Relaxed surfaces of Na7Nb5Bi2O21 (R-3)

Miller indices refer to the conventional cell with roughly a = 5.4 Å, c = 109.6 Å. A slab's termination, or an adsorbate's site, needn't be the most stable one. Unless it was free, the lattice is the bulk crystal's, which may come from another functional.

A (0001) slab (4 Bi, 14 Na, 10 Nb and 42 O atoms), relaxed in r2SCAN:
70
Lattice="5.405 0 0 -2.7025 4.6809 0 0 0 50.6365" pbc="T T F"
Na 0 0 7.659
O 3.379 0.04 8.522
O 1.048 1.735 8.522
O 3.681 2.906 8.522
Bi 0 3.121 9.641
Bi 2.703 1.56 9.814
O -0.959 1.763 10.94
O 1.655 2.969 10.94
O -0.696 4.63 10.94
Na 0 0 12.076
Na 0 3.121 12.868
O 3.802 0.256 13.919
O 1.023 1.26 13.919
O 3.282 3.165 13.919
Nb 2.703 1.56 14.741
Nb 0 0 15.325
O 1.677 0.306 16.151
O 4.302 1.299 16.151
O 2.129 3.076 16.151
Na 0 3.121 17.207
Na 2.703 1.56 18.002
O 0.573 1.604 19.058
O -1.6 3.382 19.058
O 1.027 4.375 19.058
Nb 0 0 19.886
Nb 0 3.121 20.465
O -0.573 1.516 21.293
O 1.676 3.427 21.293
O -1.103 4.419 21.293
Na 2.703 1.56 22.349
Na 0 0 23.145
O 3.276 0.044 24.201
O 1.103 1.822 24.201
O 3.729 2.815 24.201
Nb 0 3.121 25.029
Nb 2.703 1.56 25.608
O -1.027 1.866 26.436
O 1.6 2.859 26.436
O -0.573 4.637 26.436
Na 0 0 27.492
Na 0 3.121 28.287
O 3.806 0.262 29.343
O 1.027 1.254 29.343
O 3.275 3.165 29.343
Nb 2.703 1.56 30.171
Nb 0 0 30.75
O 1.676 0.306 31.578
O 4.302 1.299 31.578
O 2.129 3.077 31.578
Na 0 3.121 32.635
Na 2.703 1.56 33.43
O 0.573 1.605 34.486
O -1.599 3.382 34.486
O 1.026 4.375 34.486
Nb 0 0 35.311
Nb 0 3.121 35.895
O -0.58 1.516 36.717
O 1.679 3.421 36.717
O -1.099 4.425 36.717
Na 2.703 1.56 37.768
Na 0 0 38.561
O 3.399 0.051 39.696
O 1.047 1.712 39.696
O 3.662 2.918 39.696
Bi 0 3.121 40.822
Bi 2.703 1.56 40.995
O -0.978 1.775 42.115
O 1.654 2.946 42.115
O -0.676 4.641 42.115
Na 0 0 42.977
